Relaxed surfaces of CaPbO3 (R-3)

Miller indices refer to the conventional cell with roughly a = 5.7 Å, c = 15.4 Å. A slab's termination, or an adsorbate's site, needn't be the most stable one. Unless it was free, the lattice is the bulk crystal's, which may come from another functional.

A (0001) slab (6 Ca, 18 O and 6 Pb atoms), relaxed in r2SCAN:
30
Lattice="5.6834 0 0 -2.8417 4.922 0 0 0 29.5131" pbc="T T F"
Ca 0 0 7.808
O 2.099 0.065 8.362
O 4.577 1.785 8.362
O 1.849 3.071 8.362
Pb 0 3.281 9.406
Pb 2.842 1.641 9.718
O 0.96 1.853 10.809
O -1.717 3.164 10.809
O 0.757 4.827 10.809
Ca 0 0 11.789
Ca 0 3.281 12.593
O 1.674 0.099 13.54
O 4.761 1.401 13.54
O 2.09 3.423 13.54
Pb 2.842 1.641 14.469
Pb 0 0 15.044
O 3.764 0.24 15.973
O 1.167 1.542 15.973
O 3.593 3.14 15.973
Ca 0 3.281 16.921
Ca 2.842 1.641 17.724
O -0.757 1.736 18.705
O 1.717 3.399 18.705
O -0.96 4.709 18.705
Pb 0 0 19.795
Pb 0 3.281 20.107
O 0.743 1.575 21.151
O -1.849 3.491 21.151
O 1.106 4.777 21.151
Ca 2.842 1.641 21.705

A (01-12) slab (6 Ca, 18 O and 6 Pb atoms), relaxed in r2SCAN:
30
Lattice="5.6834 0 0 0 6.0733 0 0 0 25.9117" pbc="T T F"
O 0.697 3.898 7.515
O 1.827 0.91 7.707
Ca 2.705 4.852 7.826
Pb 0.054 2.015 8.047
O 4.504 0.352 8.577
O 3.941 3.153 8.808
Pb 2.829 1.489 9.603
Ca 5.645 4.702 9.681
O 0.911 2.397 10.022
O 2.133 5.451 10.071
O 3.601 1.306 11.599
O 4.758 4.407 11.813
Ca 5.676 2.199 12.069
Pb 2.838 5.315 12.096
O 1.67 3.717 12.931
O 1.172 0.451 12.981
Ca 2.849 1.97 13.843
Pb 0.004 4.927 13.816
O 3.767 5.835 14.099
O 4.924 2.863 14.313
O 0.708 4.791 15.841
O 1.931 1.772 15.89
Ca 2.88 5.54 16.23
Pb 0.013 2.68 16.309
O 4.584 1.015 17.103
O 4.021 3.817 17.335
Pb 2.788 2.153 17.864
Ca 0.137 5.39 18.086
O 1.014 3.259 18.204
O 2.145 0.27 18.396

A (10-14) slab (8 Ca, 24 O and 8 Pb atoms), relaxed in r2SCAN:
40
Lattice="5.6834 0 0 0 8.3178 0 0 0 26.8659" pbc="T T F"
O 1.174 6.636 7.558
O 2.304 3.733 8.328
O 3.766 7.795 8.352
Pb 2.781 5.784 8.639
Ca 2.828 1.52 8.751
Ca 0.177 3.495 9.117
Pb 5.682 7.391 9.129
O 0.697 1.16 9.386
O 4.705 5.386 9.509
O 1.647 6.425 10.361
O 4.037 2.385 10.472
O 0.935 3.427 11.3
O 4.949 7.731 11.265
Pb 0.002 1.382 11.573
Ca 0.004 5.497 11.785
Ca 2.85 7.267 12.103
Pb 2.863 3.046 12.173
O 1.917 1.024 12.465
O 3.588 5.018 12.584
O 4.514 2.016 13.271
O 1.17 6.301 13.595
O 2.095 3.3 14.282
O 3.766 7.293 14.401
Pb 2.82 5.272 14.693
Ca 2.834 1.051 14.762
Ca 5.68 2.821 15.081
Pb 5.681 6.936 15.293
O 0.735 0.587 15.601
O 4.748 4.891 15.566
O 1.647 5.933 16.394
O 4.037 1.893 16.505
O 0.979 2.932 17.356
O 4.987 7.157 17.48
Pb 0.001 0.927 17.737
Ca 5.506 4.822 17.749
Ca 2.855 6.798 18.115
Pb 2.903 2.534 18.227
O 1.918 0.523 18.514
O 3.379 4.585 18.538
O 4.51 1.682 19.308

A (2-1-13) slab (10 Ca, 30 O and 10 Pb atoms), relaxed in r2SCAN:
50
Lattice="6.0733 0 0 2.6593 9.478 0 0 0 27.0304" pbc="T T F"
Ca 5.064 6.878 7.878
O 7.179 6.432 8.048
O 5.625 0.473 8.223
O 2.936 2.668 8.329
Pb 1.371 1.325 8.468
O 6.334 3.296 8.524
Pb 1.847 4.612 8.756
O 3.876 5.359 8.841
O 5.131 8.902 8.83
Ca 7.476 8.278 9.472
Ca 4.704 2.215 9.705
O 1.055 1.286 10.63
O 2.049 4.756 10.884
O 5.789 6.994 10.91
Pb 4.114 5.609 10.98
O 2.994 7.543 10.968
Pb 4.661 8.912 11.104
O 4.031 0.368 11.151
O 5.014 3.752 11.48
Ca 1.152 3.037 12.076
Ca 7.46 6.421 12.444
O 3.63 5.675 13.141
Pb 4.197 0.559 13.3
O 4.843 9.086 13.252
O 2.946 2.427 13.418
O 5.787 1.939 13.612
Pb 4.536 3.806 13.73
O 6.549 4.758 13.778
O 7.762 8.169 13.89
Ca 3.932 7.423 14.586
Ca 1.507 1.329 14.954
O 3.718 0.614 15.551
O 4.701 3.998 15.879
Pb 6.731 4.932 15.926
O 2.325 6.301 16.062
O 5.603 6.849 16.121
Pb 7.278 8.235 16.05
O 3.27 9.088 16.146
O 1.604 3.08 16.401
Ca 4.029 2.151 17.326
Ca 3.916 5.566 17.559
O 6.261 4.942 18.2
O 7.516 8.485 18.189
Pb 3.472 9.232 18.274
O 2.399 1.069 18.507
Pb 1.289 3.041 18.562
O 5.796 1.698 18.701
O 3.108 3.893 18.807
O 4.213 7.411 18.982
Ca 6.328 6.966 19.152

A (0001) slab (8 Ca, 24 O and 8 Pb atoms), relaxed in r2SCAN with the first 12 atoms held:
40
Lattice="5.6834 0 0 -2.8417 4.922 0 0 0 34.6236" pbc="T T F"
Pb 2.842 1.641 14.484
Pb 0 0 15.029
O 3.78 0.252 15.967
O 1.17 1.523 15.967
O 3.576 3.147 15.967
Ca 0 3.281 16.893
Ca 2.842 1.641 17.731
O -0.734 1.775 18.657
O 1.672 3.399 18.657
O -0.938 4.67 18.657
Pb 0 0 19.595
Pb 0 3.281 20.14
Ca 0 0 7.803
O 2.1 0.066 8.354
O 4.576 1.786 8.354
O 1.849 3.07 8.354
Pb 0 3.281 9.397
Pb 2.842 1.641 9.712
O 0.958 1.852 10.8
O -1.717 3.166 10.8
O 0.759 4.826 10.8
Ca 0 0 11.785
Ca 0 3.281 12.582
O 1.68 0.098 13.537
O 4.759 1.406 13.537
O 2.086 3.418 13.537
O 0.755 1.504 21.086
O -1.917 3.516 21.086
O 1.162 4.824 21.086
Ca 2.842 1.641 22.042
Ca 0 0 22.839
O 2.083 0.096 23.824
O 4.559 1.756 23.824
O 1.883 3.07 23.824
Pb 0 3.281 24.912
Pb 2.842 1.641 25.227
O 0.993 1.852 26.27
O -1.734 3.136 26.27
O 0.741 4.856 26.27
Ca 0 0 26.821
